Relaxed point defects in HgCuTeI (Pna21)

Each is one defect in a periodic cell, named by the atoms that it adds and removes. Nearby atoms may have rearranged, and its site needn't be the most stable one. Unless it was free, the lattice is the bulk crystal's, which may come from another functional.

One interstitial H atom (Cu12HHg12I12Te12, charge +1), loosely relaxed in r2SCAN+rVV10:
49
Lattice="-7.6971 0 7.2327 0 -8.8022 7.2327 7.6971 8.8022 7.2327" pbc="T T T"
Te 1.113 1.495 2.763
Hg -0.229 -0.421 4.092
I -0.641 -5.543 6.211
I -4.486 1.144 6.25
I 3.211 1.157 6.187
I -0.657 3.263 6.15
Te -1.071 -1.478 6.412
Cu 0.425 -3.383 7.177
Cu -3.444 -1.026 7.221
Hg -3.473 -5.015 7.445
Hg 4.162 3.917 7.628
Hg 0.246 -8.333 7.653
Hg 0.298 0.482 7.662
I -7.045 -3.208 9.782
I 0.771 -3.246 9.794
I -3.162 -1.171 9.834
I 4.626 -1.174 9.808
I 0.73 5.554 9.79
I 4.594 7.676 9.788
Te -2.914 -5.878 10.038
Te 1.171 1.507 9.998
Te -2.687 2.901 9.999
Te 4.977 2.932 10.006
H -1.645 -4.483 10.293
Cu -0.376 -5.37 10.726
Cu 3.545 0.96 10.741
Cu -4.197 1.012 10.809
Cu -0.325 3.405 10.822
Cu -4.314 -8.009 10.94
Hg -4.385 -3.782 11.115
Hg 3.573 4.885 11.229
Hg 3.701 -3.907 11.253
Hg -0.17 -0.405 11.324
I 3.242 1.141 13.382
I -0.633 3.243 13.434
Te -4.893 -2.925 13.646
Te 2.795 -2.936 13.607
Te -1.051 -1.452 13.64
Te 2.808 5.85 13.643
Te -1.055 7.314 13.583
Cu 0.406 -3.392 14.395
Cu -3.437 -0.992 14.433
Cu 4.255 -1.019 14.405
Cu 0.417 5.408 14.383
Hg -3.505 -4.871 14.871
Hg 0.306 0.52 14.887
Te 1.157 1.559 17.24
Cu -0.367 3.436 18.049
Hg -0.109 -0.487 18.49

One interstitial H atom (Cu12HHg12I12Te12, charge -1), loosely relaxed in r2SCAN+rVV10:
49
Lattice="-7.6971 0 7.2327 0 -8.8022 7.2327 7.6971 8.8022 7.2327" pbc="T T T"
Hg 0.24 0.402 0.518
Te 1.158 1.562 2.786
Hg -0.007 -0.34 4.284
Te -1.173 -1.885 6.127
I -4.497 1.12 6.198
I 3.191 1.207 6.155
I -0.607 -5.657 6.254
Te 6.59 7.278 6.433
Cu 0.487 -3.463 7.234
Cu -3.53 -1.105 7.175
Hg -3.658 -4.97 7.606
Hg 4.109 3.867 7.642
Hg -1.165 0.303 7.714
H -1.752 1.651 8.564
Te 1.184 1.346 9.618
I -7.022 -3.307 9.79
I 0.717 -3.22 9.799
I -3.305 -1.199 9.838
I 4.589 -1.109 9.779
I 0.683 5.527 9.809
I 4.57 7.638 9.821
Te -2.771 -5.9 9.989
Te 4.984 2.93 10.038
Te -2.653 2.968 10.007
Cu -0.399 -5.357 10.734
Cu -0.165 3.186 10.712
Cu -4.2 -7.85 10.816
Cu -4.15 1.068 10.794
Cu 3.409 1.054 10.765
Hg -4.147 -3.928 11.227
Hg 3.596 4.94 11.195
Hg 3.652 -3.87 11.282
Hg -0.069 -0.288 11.29
I -0.677 -5.431 13.332
I -0.655 3.177 13.347
I 3.188 1.124 13.397
Te -4.9 -2.867 13.603
Te -1.059 -1.39 13.553
Te 2.68 5.808 13.601
Te 2.755 -2.919 13.672
Cu 0.358 -3.318 14.421
Cu -3.43 -0.922 14.391
Cu 0.321 5.307 14.42
Cu 4.216 -1.012 14.459
Hg -3.507 -4.768 14.906
Hg 0.247 0.546 14.901
Te 1.107 1.433 17.3
Cu -0.34 3.369 18.097
Hg -0.248 -0.565 18.513

One interstitial H atom (Cu12HHg12I12Te12, atomic moments summing to 0.7 μB), loosely relaxed in r2SCAN+rVV10:
49
Lattice="-7.6971 0 7.2327 0 -8.8022 7.2327 7.6971 8.8022 7.2327" pbc="T T T"
Te 1.003 1.709 2.854
Hg -0.247 -0.374 4.037
I -0.679 -5.562 6.103
I -4.519 1.115 6.159
I 3.247 1.098 6.181
I -0.577 3.129 6.301
Te -1.063 -1.486 6.356
Cu 0.445 -3.43 7.008
Cu -3.451 -1.031 7.178
Hg -3.649 -4.97 7.567
Hg 4.137 3.846 7.581
Hg 0.215 -8.148 7.703
Hg 0.286 0.453 7.659
I 0.845 -3.214 9.604
I -6.986 -3.19 9.812
I 4.609 -1.204 9.764
I -3.219 -1.099 9.791
I 0.696 5.546 9.807
I 4.542 7.559 9.793
Te -2.783 -6.112 9.855
Te 1.161 1.46 10.003
Te -2.709 2.893 9.984
Te 4.973 2.902 9.971
Cu 3.549 0.935 10.745
Cu -4.287 -7.953 10.782
Cu -4.307 1.062 10.777
Cu -0.336 3.368 10.807
Cu -0.608 -5.016 10.908
Hg -3.763 -3.957 11.199
Hg 3.665 -3.908 11.213
Hg -0.172 -0.509 11.247
Hg 3.574 4.857 11.197
H -1.458 -3.788 11.412
I 3.204 1.085 13.36
I -0.627 3.274 13.424
Te -4.849 -2.992 13.49
Te -1.055 -1.592 13.543
Te 2.796 -2.963 13.59
Te 2.784 5.861 13.585
Te -1.022 7.393 13.683
Cu 0.433 -3.449 14.435
Cu -3.41 -1.076 14.376
Cu 4.257 -1.048 14.408
Cu 0.42 5.435 14.441
Hg 0.231 0.391 14.847
Hg -3.547 -4.916 14.852
Te 1.1 1.473 17.169
Cu -0.34 3.422 17.938
Hg -0.251 -0.421 18.529
